Relaxed structures: P42/mnm TaO2(110) on P-62m CaAgP(10-10)

3 cells of TaO2(110) on 2 of CaAgP(10-10), with [1-10] along [1-210]; the film is strained by +0.1% and −2.5% in the plane and +1.0% along its normal. The learned potential PET-MAD placed the film on the substrate, for up to three pairs of terminations. DFT then relaxed up to 6 Å on each side of the interface, with the rest of the substrate held and the rest of the film rigid, and the same atoms of each slab alone.

The interface (24 Ag, 24 Ca, 48 O, 24 P and 24 Ta atoms), relaxed in r2SCAN+rVV10:
144
Lattice="0 7.004 0 -8.3456 0 0 0 0 51.2" pbc="T T F"
Ca -4.175 1.841 6.844
Ca -0.002 1.841 6.844
P -6.262 0.095 7.297
P -2.089 0.095 7.297
Ag -6.264 4.626 7.932
Ag -2.091 4.626 7.932
P -4.172 3.505 9.223
P 0 3.505 9.223
Ag -6.261 1.778 9.32
Ag -2.088 1.778 9.32
Ca -4.175 6.436 9.252
Ca -0.003 6.436 9.252
Ag -6.26 4.391 10.835
Ag -2.087 4.391 10.835
P -6.261 0.011 11.338
P -2.088 0.011 11.338
Ca -4.173 2.057 11.785
Ca 0 2.057 11.785
Ca -4.173 5.559 12.846
Ca 0 5.559 12.846
P -6.259 3.502 13.327
P -2.086 3.502 13.327
Ag -6.259 0.879 13.826
Ag -2.086 0.879 13.826
P -4.173 0 15.349
P 0 0 15.349
Ca -4.173 2.889 15.349
Ca 0 2.889 15.349
Ag -6.259 5.245 15.349
Ag -2.086 5.245 15.349
Ag -6.259 0.879 16.872
Ag -2.086 0.879 16.872
P -6.259 3.502 17.37
P -2.086 3.502 17.37
Ca -4.173 5.559 17.851
Ca 0 5.559 17.851
Ca -4.173 2.057 18.912
Ca 0 2.057 18.912
P -6.259 0 19.392
P -2.086 0 19.392
Ag -6.259 4.381 19.891
Ag -2.086 4.381 19.891
Ag -6.259 1.744 21.414
Ag -2.086 1.744 21.414
P -4.173 3.502 21.414
P 0 3.502 21.414
Ca -4.173 6.391 21.414
Ca 0 6.391 21.414
Ag -6.259 4.381 22.937
Ag -2.086 4.381 22.937
P -6.259 0 23.436
P -2.086 0 23.436
Ca -4.173 2.057 23.916
Ca 0 2.057 23.916
Ca -8.331 5.546 24.97
Ca -4.193 5.539 24.96
P -6.267 3.507 25.513
P -2.089 3.483 25.466
Ag -6.263 0.906 25.943
Ag -2.087 0.891 25.892
Ag -2.093 5.279 27.329
P -8.319 0.013 27.427
P -4.198 0.017 27.38
Ca -8.322 2.895 27.564
Ca -4.228 2.886 27.558
Ag -6.272 5.3 27.555
Ag -2.094 1.036 28.761
Ag -6.302 1.165 28.997
P -2.125 3.445 29.528
Ca -0.232 5.546 29.846
Ca -3.986 5.561 29.804
P -6.324 3.599 29.907
O -2.198 6.86 30.837
O -5.073 0.105 30.915
O -7.763 0.152 31.115
Ta -2.054 3.599 32.093
O -3.635 4.995 32.131
O -3.604 2.168 32.23
O -0.784 5.133 32.315
Ta -6.302 0.077 32.401
Ta -0.959 0.134 32.392
Ta -3.585 0.191 32.375
Ta -7.725 3.564 32.418
Ta -5.139 3.571 32.355
O -0.826 2.065 32.464
O -6.38 2.006 32.626
O -6.378 5.132 32.566
O -7.834 0.047 33.841
O -2.278 0.032 33.919
O -4.915 0.069 33.911
O -5.039 3.604 34.342
O -2.224 3.62 34.253
O -7.791 3.619 34.437
Ta -7.791 0.081 35.816
Ta -3.592 3.584 35.827
Ta -0.952 3.582 35.837
Ta -5.075 0.083 35.874
Ta -2.183 0.07 35.887
O -3.623 1.541 35.893
O -6.407 1.604 35.861
O -0.841 1.589 35.87
Ta -6.356 3.586 35.907
O -6.402 5.576 35.884
O -3.63 5.63 35.924
O -0.835 5.579 35.911
O -7.798 3.591 37.391
O -5.016 3.591 37.391
O -2.234 3.591 37.391
O -7.798 0.088 37.863
O -5.016 0.088 37.863
O -2.234 0.088 37.863
Ta -6.406 0.088 39.335
Ta -3.624 0.088 39.335
Ta -0.842 0.088 39.335
Ta -7.798 3.59 39.417
Ta -5.016 3.59 39.417
Ta -2.235 3.59 39.417
O -6.407 2.072 39.489
O -3.625 2.072 39.489
O -0.843 2.072 39.489
O -6.41 5.11 39.493
O -3.628 5.11 39.493
O -0.846 5.11 39.493
O -7.798 0.091 40.91
O -5.016 0.091 40.91
O -2.234 0.091 40.91
O -7.796 3.582 41.576
O -5.014 3.582 41.576
O -2.232 3.582 41.576
Ta -7.789 0.08 42.75
Ta -5.007 0.08 42.75
Ta -2.225 0.08 42.75
Ta -6.402 3.577 43.083
Ta -3.62 3.577 43.083
Ta -0.838 3.577 43.083
O -6.403 1.499 43.226
O -3.621 1.499 43.226
O -0.839 1.499 43.226
O -6.402 5.661 43.207
O -3.62 5.661 43.207
O -0.839 5.661 43.207
O -7.793 3.595 44.374
O -5.011 3.595 44.374
O -2.229 3.595 44.374

The strained slab of P42/mnm TaO2(110) alone (48 O and 24 Ta atoms), relaxed in r2SCAN+rVV10:
72
Lattice="0 7.004 0 -8.3456 0 0 0 0 26.88" pbc="T T F"
O -7.81 0.047 6.676
O -2.247 0.041 6.676
O -5.029 0.052 6.675
O -6.42 2.114 7.88
O -3.637 2.114 7.878
O -0.856 2.115 7.876
O -6.419 4.981 7.88
O -3.639 4.982 7.881
O -0.855 4.982 7.881
Ta -6.419 0.044 7.974
Ta -3.638 0.046 7.973
Ta -0.855 0.047 7.972
Ta -7.811 3.547 8.331
Ta -5.028 3.547 8.332
Ta -2.246 3.548 8.33
O -7.811 0.049 9.498
O -5.029 0.049 9.499
O -2.246 0.048 9.498
O -7.811 3.556 10.194
O -5.03 3.556 10.194
O -2.247 3.556 10.193
Ta -7.811 0.051 11.611
Ta -5.029 0.051 11.612
Ta -2.247 0.051 11.611
O -6.42 1.564 11.623
O -3.638 1.563 11.623
O -0.856 1.563 11.623
O -6.42 5.543 11.625
O -3.638 5.543 11.625
O -0.856 5.543 11.625
Ta -6.42 3.553 11.755
Ta -3.637 3.553 11.754
Ta -0.857 3.553 11.754
O -7.811 3.554 13.219
O -5.029 3.554 13.219
O -2.247 3.554 13.219
O -7.811 0.052 13.69
O -5.029 0.052 13.69
O -2.247 0.052 13.69
Ta -6.419 0.051 15.163
Ta -3.637 0.051 15.163
Ta -0.855 0.051 15.163
Ta -7.811 3.553 15.245
Ta -5.03 3.553 15.245
Ta -2.248 3.553 15.245
O -6.42 2.035 15.317
O -3.638 2.035 15.317
O -0.856 2.035 15.317
O -6.423 5.073 15.321
O -3.641 5.073 15.321
O -0.859 5.073 15.321
O -7.811 0.054 16.737
O -5.029 0.054 16.737
O -2.247 0.054 16.737
O -7.809 3.545 17.404
O -5.027 3.545 17.404
O -2.245 3.545 17.404
Ta -7.802 0.043 18.578
Ta -5.02 0.043 18.578
Ta -2.238 0.043 18.578
Ta -6.415 3.54 18.911
Ta -3.633 3.54 18.911
Ta -0.851 3.54 18.911
O -6.415 5.624 19.035
O -3.633 5.624 19.035
O -0.852 5.624 19.035
O -6.416 1.462 19.054
O -3.634 1.462 19.054
O -0.852 1.462 19.054
O -7.806 3.559 20.202
O -5.024 3.559 20.202
O -2.243 3.559 20.202

The interface (24 Ag, 24 Ca, 48 O, 24 P and 24 Ta atoms), relaxed in r2SCAN+rVV10:
144
Lattice="0 7.004 0 -8.3456 0 0 0 0 50.4" pbc="T T F"
Ag -6.261 1.207 6.515
Ag -2.088 1.207 6.515
P -6.259 3.642 6.781
P -2.086 3.642 6.781
Ca -4.172 5.488 7.04
Ca 0.001 5.488 7.04
Ca -4.175 2.212 8.324
Ca -0.002 2.212 8.324
P -6.26 6.979 8.725
P -2.087 6.979 8.725
Ag -6.264 4.417 9.272
Ag -2.091 4.417 9.272
Ca -4.174 6.405 10.741
Ca -0.001 6.405 10.741
Ag -6.259 1.753 10.772
Ag -2.086 1.753 10.772
P -8.344 3.528 10.838
P -4.171 3.528 10.838
Ag -6.259 4.381 12.284
Ag -2.086 4.381 12.284
P -6.259 0 12.782
P -2.086 0 12.782
Ca -4.173 2.057 13.263
Ca 0 2.057 13.263
Ca -4.173 5.559 14.324
Ca 0 5.559 14.324
P -6.259 3.502 14.804
P -2.086 3.502 14.804
Ag -6.259 0.879 15.303
Ag -2.086 0.879 15.303
P -4.173 0 16.826
P 0 0 16.826
Ca -4.173 2.889 16.826
Ca 0 2.889 16.826
Ag -6.259 5.245 16.826
Ag -2.086 5.245 16.826
Ag -6.259 0.879 18.349
Ag -2.086 0.879 18.349
P -6.259 3.502 18.848
P -2.086 3.502 18.848
Ca -4.173 5.559 19.328
Ca 0 5.559 19.328
Ca -4.173 2.057 20.39
Ca 0 2.057 20.39
P -6.259 0 20.87
P -2.086 0 20.87
Ag -6.259 4.381 21.369
Ag -2.086 4.381 21.369
Ag -6.259 1.744 22.892
Ag -2.086 1.744 22.892
P -4.173 3.502 22.892
P 0 3.502 22.892
Ca -4.173 6.391 22.892
Ca 0 6.391 22.892
Ag -6.258 4.398 24.399
Ag -2.09 4.38 24.435
P -6.258 6.995 24.904
P -2.09 6.994 24.914
Ca -4.148 2.058 25.367
Ca -0.031 2.057 25.359
Ca -4.147 5.571 26.506
Ca -0.028 5.563 26.499
P -6.262 3.513 26.846
P -2.084 3.444 26.984
Ag -6.301 0.859 27.36
Ag -2.078 0.894 27.528
Ag -2.087 5.34 28.744
Ca -8.139 2.807 28.865
Ca -4.403 2.794 28.878
Ag -6.237 5.53 28.86
P -0.045 6.938 29.135
P -4.108 6.934 29.204
O -6.14 3.475 30.353
O -3.272 3.664 30.464
O -0.55 3.666 30.663
O -1.954 1.502 31.741
Ta -3.478 0.088 31.788
Ta -0.408 0.083 31.778
O -1.96 5.675 31.837
O -7.522 1.637 31.942
Ta -7.362 3.604 31.945
Ta -4.736 3.611 31.941
Ta -2.017 3.588 31.911
Ta -6.113 0.092 31.991
O -4.722 1.644 31.956
O -7.5 5.542 32.035
O -4.738 5.544 32.052
O -3.288 3.572 33.447
O -0.566 3.567 33.368
O -6.093 3.545 33.48
O -3.38 0.111 33.84
O -0.525 0.105 33.846
O -6.122 0.124 33.956
Ta -7.59 0.096 35.423
Ta -4.65 0.098 35.42
Ta -1.951 0.094 35.371
O -7.511 2.095 35.442
O -1.943 2.105 35.438
Ta -6.128 3.595 35.441
Ta -3.335 3.596 35.427
Ta -0.554 3.594 35.369
O -7.509 5.097 35.414
O -4.736 5.091 35.422
O -1.94 5.087 35.417
O -4.733 2.103 35.452
O -6.121 0.094 36.94
O -3.339 0.094 36.94
O -0.557 0.094 36.94
O -6.121 3.596 37.411
O -3.339 3.596 37.411
O -0.557 3.596 37.411
Ta -7.511 3.596 38.884
Ta -4.729 3.596 38.884
Ta -1.947 3.596 38.884
Ta -6.121 0.093 38.966
Ta -3.34 0.093 38.966
Ta -0.558 0.093 38.966
O -7.515 1.613 39.041
O -4.733 1.613 39.041
O -1.951 1.613 39.041
O -7.512 5.58 39.038
O -4.73 5.58 39.038
O -1.948 5.58 39.038
O -6.121 3.598 40.458
O -3.339 3.598 40.458
O -0.557 3.598 40.458
O -6.119 0.085 41.125
O -3.337 0.085 41.125
O -0.555 0.085 41.125
Ta -6.112 3.587 42.298
Ta -3.33 3.587 42.298
Ta -0.548 3.587 42.298
Ta -7.507 0.08 42.632
Ta -4.725 0.08 42.632
Ta -1.943 0.08 42.632
O -7.507 2.165 42.756
O -4.725 2.165 42.756
O -1.944 2.165 42.756
O -7.508 5.006 42.775
O -4.726 5.006 42.775
O -1.944 5.006 42.775
O -6.116 0.099 43.922
O -3.334 0.099 43.922
O -0.552 0.099 43.922

The interface (24 Ag, 24 Ca, 48 O, 24 P and 24 Ta atoms), relaxed in r2SCAN+rVV10:
144
Lattice="0 7.004 0 -8.3456 0 0 0 0 50.4" pbc="T T F"
P -8.343 0.016 6.635
P -4.17 0.016 6.635
Ca -4.174 2.828 6.644
Ca -0.001 2.828 6.644
Ag -6.257 5.462 6.784
Ag -2.085 5.462 6.784
Ag -6.263 0.912 8.111
Ag -2.09 0.912 8.111
P -6.259 3.493 8.515
P -2.086 3.493 8.515
Ca -4.173 5.591 9.119
Ca 0 5.591 9.119
Ca -4.173 2.028 10.145
Ca -0.001 2.028 10.145
P -6.26 7.003 10.656
P -2.087 7.003 10.656
Ag -6.259 4.381 11.125
Ag -2.086 4.381 11.125
Ag -6.259 1.744 12.648
Ag -2.086 1.744 12.648
P -4.173 3.502 12.648
P 0 3.502 12.648
Ca -4.173 6.391 12.648
Ca 0 6.391 12.648
Ag -6.259 4.381 14.171
Ag -2.086 4.381 14.171
P -6.259 0 14.67
P -2.086 0 14.67
Ca -4.173 2.057 15.15
Ca 0 2.057 15.15
Ca -4.173 5.559 16.211
Ca 0 5.559 16.211
P -6.259 3.502 16.692
P -2.086 3.502 16.692
Ag -6.259 0.879 17.191
Ag -2.086 0.879 17.191
P -4.173 0 18.714
P 0 0 18.714
Ca -4.173 2.889 18.714
Ca 0 2.889 18.714
Ag -6.259 5.245 18.714
Ag -2.086 5.245 18.714
Ag -6.259 0.879 20.237
Ag -2.086 0.879 20.237
P -6.259 3.502 20.735
P -2.086 3.502 20.735
Ca -4.173 5.559 21.216
Ca 0 5.559 21.216
Ca -4.173 2.057 22.277
Ca 0 2.057 22.277
P -6.259 0 22.757
P -2.086 0 22.757
Ag -6.259 4.381 23.256
Ag -2.086 4.381 23.256
Ag -6.273 1.747 24.775
Ag -2.086 1.763 24.775
P -4.185 3.502 24.77
P -0.002 3.509 24.779
Ca -4.176 6.389 24.809
Ca -0.007 6.383 24.797
Ag -6.246 4.417 26.302
Ag -2.154 4.439 26.318
P -2.085 6.999 26.745
P -6.26 6.943 26.781
Ca -8.317 2.129 27.24
Ca -4.242 2.115 27.239
Ca -0.045 5.492 28.527
Ca -4.179 5.487 28.829
P -2.142 3.499 28.867
Ag -6.291 1.055 28.984
Ag -2.091 1.143 28.968
P -6.392 3.451 29.388
O -2.433 6.435 30.253
O -7.913 6.702 30.287
O -5.181 6.643 30.484
Ta -2.171 3.213 31.402
O -3.709 1.77 31.583
O -3.731 4.594 31.626
Ta -7.834 3.182 31.74
O -0.94 1.664 31.762
Ta -5.23 3.186 31.808
Ta -6.682 6.653 31.827
Ta -3.671 6.733 31.779
Ta -1.013 6.689 31.789
O -0.926 4.71 31.854
O -6.475 1.603 31.959
O -6.479 4.742 32.092
O -5.089 6.697 33.225
O -8.017 6.727 33.33
O -2.414 6.671 33.316
O -2.35 3.166 33.66
O -7.906 3.143 33.758
O -5.163 3.147 33.807
Ta -3.656 3.158 35.221
Ta -1.017 3.157 35.224
Ta -5.154 6.665 35.224
O -0.977 1.117 35.308
O -6.531 1.182 35.283
O -3.759 1.168 35.302
Ta -6.579 3.16 35.303
O -6.538 5.147 35.252
O -3.767 5.152 35.287
O -0.969 5.208 35.285
Ta -7.86 6.667 35.285
Ta -2.411 6.658 35.285
O -7.933 3.162 36.789
O -5.151 3.162 36.789
O -2.369 3.162 36.789
O -7.933 6.664 37.261
O -5.151 6.664 37.261
O -2.369 6.664 37.261
Ta -6.541 6.664 38.733
Ta -3.759 6.664 38.733
Ta -0.977 6.664 38.733
Ta -7.934 3.161 38.816
Ta -5.152 3.161 38.816
Ta -2.37 3.161 38.816
O -6.543 1.643 38.887
O -3.761 1.643 38.887
O -0.979 1.643 38.887
O -6.546 4.681 38.891
O -3.764 4.681 38.891
O -0.982 4.681 38.891
O -7.934 6.666 40.308
O -5.152 6.666 40.308
O -2.37 6.666 40.308
O -7.931 3.153 40.974
O -5.149 3.153 40.974
O -2.368 3.153 40.974
Ta -7.924 6.655 42.148
Ta -5.142 6.655 42.148
Ta -2.36 6.655 42.148
Ta -6.537 3.148 42.481
Ta -3.756 3.148 42.481
Ta -0.974 3.148 42.481
O -6.538 1.07 42.625
O -3.756 1.07 42.625
O -0.974 1.07 42.625
O -6.538 5.232 42.606
O -3.756 5.232 42.606
O -0.974 5.232 42.606
O -7.929 3.167 43.772
O -5.147 3.167 43.772
O -2.365 3.167 43.772
